Relaxed surfaces of Bi3TaO7 (C2221)

Miller indices refer to the conventional cell with roughly a = 8.0 Å, b = 11.0 Å, c = 7.7 Å. A slab's termination, or an adsorbate's site, needn't be the most stable one. Unless it was free, the lattice is the bulk crystal's, which may come from another functional.

A (011) slab (18 Bi, 42 O and 6 Ta atoms), relaxed in r2SCAN:
66
Lattice="7.8757 0 0 0 13.318 0 0 0 23.6083" pbc="T T F"
O 7.859 0.644 7.614
O 6.214 3.041 7.765
O 1.274 3.376 7.888
Bi 2.202 5.486 7.936
O 5.645 10.117 8.02
O 3.204 7.672 8.211
O 2.863 10.515 8.287
O 3.855 0.259 8.397
Ta 7.786 2.27 8.531
Bi 5.979 12.484 8.563
O 0.431 6.417 8.665
Ta 4.074 9.198 8.733
Bi 1.881 12.584 8.685
Bi 4.298 2.315 8.795
Bi 7.558 9.143 8.753
Bi 6.381 5.619 8.963
O 5.821 7.881 9.227
O 7.744 11.338 9.417
O 3.382 4.891 9.534
O 6.164 1.258 9.666
O 1.136 1.21 9.925
O 7.395 3.822 10.015
O 3.94 9.482 10.64
O 5.162 11.986 10.615
O 0.011 8.935 10.914
O 2.301 12.046 10.867
O 3.914 2.149 11.038
O 6.492 5.92 11.128
O 1.423 5.699 11.615
Bi 5.74 1.043 11.839
Bi 1.943 1.175 11.849
Bi 3.331 4.486 11.804
Ta 7.763 4.486 11.804
Bi 1.943 7.797 11.759
Bi 5.74 7.928 11.77
Bi 0.365 11.145 11.804
Ta 3.944 11.145 11.804
O 1.423 3.273 11.993
O 6.492 3.052 12.481
O 3.914 6.823 12.57
O 0.011 0.037 12.694
O 2.301 10.243 12.742
O 5.162 10.304 12.993
O 3.94 12.808 12.969
O 7.395 5.15 13.593
O 1.136 7.761 13.683
O 6.164 7.714 13.942
O 3.382 4.081 14.075
O 7.744 10.952 14.192
O 5.821 1.09 14.381
Bi 6.381 3.353 14.645
Bi 4.298 6.657 14.813
O 0.431 2.555 14.943
Bi 1.881 9.706 14.923
Ta 4.074 13.092 14.875
Bi 7.558 13.147 14.855
Bi 5.979 9.805 15.045
Ta 7.786 6.702 15.077
O 3.855 8.712 15.211
O 2.863 11.775 15.321
O 3.204 1.3 15.398
O 5.645 12.173 15.589
Bi 2.202 3.485 15.672
O 1.274 5.595 15.72
O 6.214 5.93 15.843
O 7.859 8.327 15.994

A (011) slab with H added as an adsorbate (18 Bi, 1 H, 42 O and 6 Ta atoms, net moment 1 μB), relaxed in r2SCAN with the first 41 atoms held:
67
Lattice="7.8757 0 0 0 13.318 0 0 0 23.6083" pbc="T T F"
O 7.859 0.644 6.364
O 6.214 3.041 6.515
O 1.274 3.376 6.638
Bi 2.202 5.486 6.686
O 5.645 10.117 6.77
O 3.204 7.672 6.961
O 2.863 10.515 7.037
O 3.855 0.259 7.147
Ta 7.786 2.27 7.281
Bi 5.979 12.484 7.313
O 0.431 6.417 7.415
Bi 1.881 12.584 7.435
Bi 4.298 2.315 7.545
Bi 7.558 9.143 7.503
Ta 4.074 9.198 7.483
Bi 6.381 5.619 7.713
O 5.821 7.881 7.977
O 7.744 11.338 8.167
O 3.382 4.891 8.284
O 6.164 1.258 8.416
O 1.136 1.21 8.675
O 7.395 3.822 8.765
O 3.94 9.482 9.39
O 5.162 11.986 9.365
O 2.301 12.046 9.617
O 0.011 8.935 9.664
O 3.914 2.149 9.788
O 6.492 5.92 9.878
O 1.423 5.699 10.365
Bi 1.943 7.797 10.509
Bi 5.74 7.928 10.52
Bi 5.74 1.043 10.589
Bi 1.943 1.175 10.599
Bi 3.331 4.486 10.554
Ta 7.763 4.486 10.554
Bi 0.365 11.145 10.554
Ta 3.944 11.145 10.554
O 1.423 3.273 10.743
O 6.492 3.052 11.231
O 3.914 6.823 11.32
O 0.011 0.037 11.444
O 2.302 10.301 11.53
O 5.123 10.256 11.747
O 3.967 12.792 11.745
O 7.434 5.136 12.395
O 1.162 7.884 12.425
O 6.349 7.72 12.702
O 3.42 3.966 12.858
O 7.67 10.937 12.929
O 5.793 1.048 13.119
Bi 6.407 3.34 13.409
Ta 4.119 13.091 13.647
Bi 7.529 13.08 13.602
O 0.436 2.475 13.696
Ta 0.05 6.8 13.711
Bi 5.909 9.633 13.747
Bi 1.912 9.802 13.687
Bi 3.804 6.446 13.754
O 3.752 8.651 13.935
O 2.851 11.801 14.066
O 1.729 5.978 14.203
O 3.242 1.3 14.275
Bi 2.289 3.266 14.436
O 5.599 12.163 14.402
O 6.813 5.534 14.849
O 7.8 8.212 14.858
H 6.56 5.795 15.739

A (011) slab with H added as an adsorbate (18 Bi, 1 H, 42 O and 6 Ta atoms, net moment 1 μB), relaxed in r2SCAN with the first 41 atoms held:
67
Lattice="7.8757 0 0 0 13.318 0 0 0 23.6083" pbc="T T F"
O 7.859 0.644 6.364
O 6.214 3.041 6.515
O 1.274 3.376 6.638
Bi 2.202 5.486 6.686
O 5.645 10.117 6.77
O 3.204 7.672 6.961
O 2.863 10.515 7.037
O 3.855 0.259 7.147
Ta 7.786 2.27 7.281
Bi 5.979 12.484 7.313
O 0.431 6.417 7.415
Bi 1.881 12.584 7.435
Bi 4.298 2.315 7.545
Bi 7.558 9.143 7.503
Ta 4.074 9.198 7.483
Bi 6.381 5.619 7.713
O 5.821 7.881 7.977
O 7.744 11.338 8.167
O 3.382 4.891 8.284
O 6.164 1.258 8.416
O 1.136 1.21 8.675
O 7.395 3.822 8.765
O 3.94 9.482 9.39
O 5.162 11.986 9.365
O 2.301 12.046 9.617
O 0.011 8.935 9.664
O 3.914 2.149 9.788
O 6.492 5.92 9.878
O 1.423 5.699 10.365
Bi 1.943 7.797 10.509
Bi 5.74 7.928 10.52
Bi 5.74 1.043 10.589
Bi 1.943 1.175 10.599
Bi 3.331 4.486 10.554
Ta 7.763 4.486 10.554
Bi 0.365 11.145 10.554
Ta 3.944 11.145 10.554
O 1.423 3.273 10.743
O 6.492 3.052 11.231
O 3.914 6.823 11.32
O 0.011 0.037 11.444
O 2.29 10.224 11.459
O 5.174 10.258 11.725
O 3.988 12.758 11.713
O 7.384 5.188 12.35
O 1.406 7.715 12.549
O 6.547 7.905 12.574
O 3.256 3.912 12.883
O 7.849 10.962 13.015
O 5.442 1.234 13.058
Bi 6.291 3.346 13.373
Ta 4.037 0.007 13.629
Bi 0.028 13.085 13.559
O 0.311 2.446 13.7
Bi 4.158 6.4 13.688
Bi 1.877 9.507 13.674
Bi 5.882 9.709 13.708
O 2.133 13.038 13.673
Ta 7.733 6.733 13.817
O 3.95 8.561 13.896
O 4.871 11.9 14.329
Bi 2.023 3.55 14.494
O 1.064 5.438 14.504
O 6.161 6.237 14.687
O 0.294 8.312 14.769
O 3.842 1.323 15.142
H 3.325 1.017 15.894

A (011) slab (18 Bi, 42 O and 6 Ta atoms), relaxed in r2SCAN with the first 41 atoms held:
66
Lattice="7.8757 0 0 0 13.318 0 0 0 23.6083" pbc="T T F"
O 7.859 0.644 6.364
O 6.214 3.041 6.515
O 1.274 3.376 6.638
Bi 2.202 5.486 6.686
O 5.645 10.117 6.77
O 3.204 7.672 6.961
O 2.863 10.515 7.037
O 3.855 0.259 7.147
Ta 7.786 2.27 7.281
Bi 5.979 12.484 7.313
O 0.431 6.417 7.415
Bi 1.881 12.584 7.435
Bi 4.298 2.315 7.545
Bi 7.558 9.143 7.503
Ta 4.074 9.198 7.483
Bi 6.381 5.619 7.713
O 5.821 7.881 7.977
O 7.744 11.338 8.167
O 3.382 4.891 8.284
O 6.164 1.258 8.416
O 1.136 1.21 8.675
O 7.395 3.822 8.765
O 3.94 9.482 9.39
O 5.162 11.986 9.365
O 2.301 12.046 9.617
O 0.011 8.935 9.664
O 3.914 2.149 9.788
O 6.492 5.92 9.878
O 1.423 5.699 10.365
Bi 1.943 7.797 10.509
Bi 5.74 7.928 10.52
Bi 5.74 1.043 10.589
Bi 1.943 1.175 10.599
Bi 3.331 4.486 10.554
Ta 7.763 4.486 10.554
Bi 0.365 11.145 10.554
Ta 3.944 11.145 10.554
O 1.423 3.273 10.743
O 6.492 3.052 11.231
O 3.914 6.823 11.32
O 0.011 0.037 11.444
O 2.296 10.315 11.514
O 5.15 10.238 11.708
O 3.976 12.787 11.741
O 7.444 5.172 12.343
O 1.158 7.927 12.389
O 6.316 7.691 12.696
O 3.425 4.03 12.828
O 7.666 10.934 12.935
O 5.799 1.059 13.125
Bi 6.473 3.493 13.454
Bi 3.863 6.544 13.554
Ta 4.107 13.11 13.64
Bi 7.501 13.117 13.606
O 0.488 2.572 13.676
Bi 1.852 9.77 13.666
Ta 7.874 6.739 13.807
O 3.732 8.626 13.844
Bi 5.976 9.654 13.751
O 1.808 6.04 14.144
O 2.836 11.843 14.06
O 3.214 1.353 14.201
Bi 2.308 3.313 14.42
O 5.593 12.167 14.39
O 6.878 5.542 14.792
O 7.794 8.333 14.777

A (011) slab (18 Bi, 42 O and 6 Ta atoms), relaxed in HSE06+D4 with the first 41 atoms held:
66
Lattice="7.8757 0 0 0 13.318 0 0 0 23.6083" pbc="T T F"
O 7.859 0.644 6.364
O 6.214 3.041 6.515
O 1.274 3.376 6.638
Bi 2.202 5.486 6.686
O 5.645 10.117 6.77
O 3.204 7.672 6.961
O 2.863 10.515 7.037
O 3.855 0.259 7.147
Ta 7.786 2.27 7.281
Bi 5.979 12.484 7.313
O 0.431 6.417 7.415
Bi 1.881 12.584 7.435
Bi 4.298 2.315 7.545
Bi 7.558 9.143 7.503
Ta 4.074 9.198 7.483
Bi 6.381 5.619 7.713
O 5.821 7.881 7.977
O 7.744 11.338 8.167
O 3.382 4.891 8.284
O 6.164 1.258 8.416
O 1.136 1.21 8.675
O 7.395 3.822 8.765
O 3.94 9.482 9.39
O 5.162 11.986 9.365
O 2.301 12.046 9.617
O 0.011 8.935 9.664
O 3.914 2.149 9.788
O 6.492 5.92 9.878
O 1.423 5.699 10.365
Bi 1.943 7.797 10.509
Bi 5.74 7.928 10.52
Bi 5.74 1.043 10.589
Bi 1.943 1.175 10.599
Bi 3.331 4.486 10.554
Ta 7.763 4.486 10.554
Bi 0.365 11.145 10.554
Ta 3.944 11.145 10.554
O 1.423 3.273 10.743
O 6.492 3.052 11.231
O 3.914 6.823 11.32
O 0.011 0.037 11.444
O 2.3 10.25 11.484
O 5.165 10.305 11.726
O 3.948 12.812 11.697
O 7.391 5.148 12.328
O 1.133 7.768 12.411
O 6.169 7.724 12.666
O 3.362 4.11 12.799
O 7.732 10.963 12.91
O 5.824 1.083 13.103
Bi 6.385 3.368 13.366
Bi 4.309 6.677 13.536
Bi 1.918 9.724 13.641
Ta 4.087 13.098 13.6
Bi 7.546 13.144 13.576
O 0.421 2.596 13.677
Ta 7.787 6.723 13.796
Bi 5.995 9.822 13.752
O 3.854 8.725 13.909
O 2.88 11.77 14.032
O 3.216 1.292 14.11
O 5.654 12.173 14.309
Bi 2.179 3.532 14.381
O 1.275 5.609 14.431
O 6.215 5.943 14.546
O 7.853 8.332 14.713

A (011) slab with H added as an adsorbate (18 Bi, 1 H, 42 O and 6 Ta atoms, net moment 1 μB), relaxed in HSE06+D4 with the first 41 atoms held:
67
Lattice="7.8757 0 0 0 13.318 0 0 0 23.6083" pbc="T T F"
O 7.859 0.644 6.364
O 6.214 3.041 6.515
O 1.274 3.376 6.638
Bi 2.202 5.486 6.686
O 5.645 10.117 6.77
O 3.204 7.672 6.961
O 2.863 10.515 7.037
O 3.855 0.259 7.147
Ta 7.786 2.27 7.281
Bi 5.979 12.484 7.313
O 0.431 6.417 7.415
Bi 1.881 12.584 7.435
Bi 4.298 2.315 7.545
Bi 7.558 9.143 7.503
Ta 4.074 9.198 7.483
Bi 6.381 5.619 7.713
O 5.821 7.881 7.977
O 7.744 11.338 8.167
O 3.382 4.891 8.284
O 6.164 1.258 8.416
O 1.136 1.21 8.675
O 7.395 3.822 8.765
O 3.94 9.482 9.39
O 5.162 11.986 9.365
O 2.301 12.046 9.617
O 0.011 8.935 9.664
O 3.914 2.149 9.788
O 6.492 5.92 9.878
O 1.423 5.699 10.365
Bi 1.943 7.797 10.509
Bi 5.74 7.928 10.52
Bi 5.74 1.043 10.589
Bi 1.943 1.175 10.599
Bi 3.331 4.486 10.554
Ta 7.763 4.486 10.554
Bi 0.365 11.145 10.554
Ta 3.944 11.145 10.554
O 1.423 3.273 10.743
O 6.492 3.052 11.231
O 3.914 6.823 11.32
O 0.011 0.037 11.444
O 2.291 10.229 11.445
O 5.184 10.254 11.704
O 3.995 12.751 11.701
O 7.384 5.191 12.338
O 1.395 7.735 12.521
O 6.55 7.913 12.552
O 3.23 3.944 12.858
O 5.419 1.249 13.025
O 0.009 10.971 13.001
Bi 6.285 3.351 13.344
Bi 0.052 13.062 13.532
Ta 4.044 0.012 13.613
Bi 4.171 6.406 13.626
Bi 1.862 9.503 13.643
O 2.141 13.061 13.633
O 0.297 2.493 13.687
Bi 5.853 9.699 13.672
Ta 7.73 6.742 13.796
O 3.963 8.564 13.841
O 4.872 11.902 14.296
Bi 1.995 3.582 14.447
O 1.077 5.465 14.475
O 6.174 6.252 14.665
O 0.297 8.321 14.735
O 3.846 1.307 15.128
H 3.343 1.009 15.887

A (011) slab with H added as an adsorbate (18 Bi, 1 H, 42 O and 6 Ta atoms, net moment 1 μB), relaxed in HSE06+D4 with the first 41 atoms held:
67
Lattice="7.8757 0 0 0 13.318 0 0 0 23.6083" pbc="T T F"
O 7.859 0.644 6.364
O 6.214 3.041 6.515
O 1.274 3.376 6.638
Bi 2.202 5.486 6.686
O 5.645 10.117 6.77
O 3.204 7.672 6.961
O 2.863 10.515 7.037
O 3.855 0.259 7.147
Ta 7.786 2.27 7.281
Bi 5.979 12.484 7.313
O 0.431 6.417 7.415
Bi 1.881 12.584 7.435
Bi 4.298 2.315 7.545
Bi 7.558 9.143 7.503
Ta 4.074 9.198 7.483
Bi 6.381 5.619 7.713
O 5.821 7.881 7.977
O 7.744 11.338 8.167
O 3.382 4.891 8.284
O 6.164 1.258 8.416
O 1.136 1.21 8.675
O 7.395 3.822 8.765
O 3.94 9.482 9.39
O 5.162 11.986 9.365
O 2.301 12.046 9.617
O 0.011 8.935 9.664
O 3.914 2.149 9.788
O 6.492 5.92 9.878
O 1.423 5.699 10.365
Bi 1.943 7.797 10.509
Bi 5.74 7.928 10.52
Bi 5.74 1.043 10.589
Bi 1.943 1.175 10.599
Bi 3.331 4.486 10.554
Ta 7.763 4.486 10.554
Bi 0.365 11.145 10.554
Ta 3.944 11.145 10.554
O 1.423 3.273 10.743
O 6.492 3.052 11.231
O 3.914 6.823 11.32
O 0.011 0.037 11.444
O 2.297 10.305 11.519
O 5.112 10.254 11.738
O 3.974 12.791 11.728
O 7.43 5.133 12.382
O 1.167 7.882 12.414
O 6.36 7.746 12.67
O 3.411 3.965 12.838
O 7.638 10.95 12.896
O 5.794 1.039 13.091
Bi 6.433 3.349 13.381
Ta 4.121 13.091 13.624
Bi 7.509 13.065 13.571
O 0.45 2.502 13.668
Bi 3.748 6.466 13.735
Ta 0.039 6.816 13.698
Bi 5.913 9.639 13.707
Bi 1.932 9.807 13.654
O 3.737 8.671 13.914
O 2.854 11.803 14.03
O 3.239 1.3 14.227
O 1.693 5.98 14.202
Bi 2.297 3.252 14.397
O 5.593 12.169 14.383
O 6.764 5.566 14.805
O 7.797 8.223 14.834
H 6.488 5.828 15.684
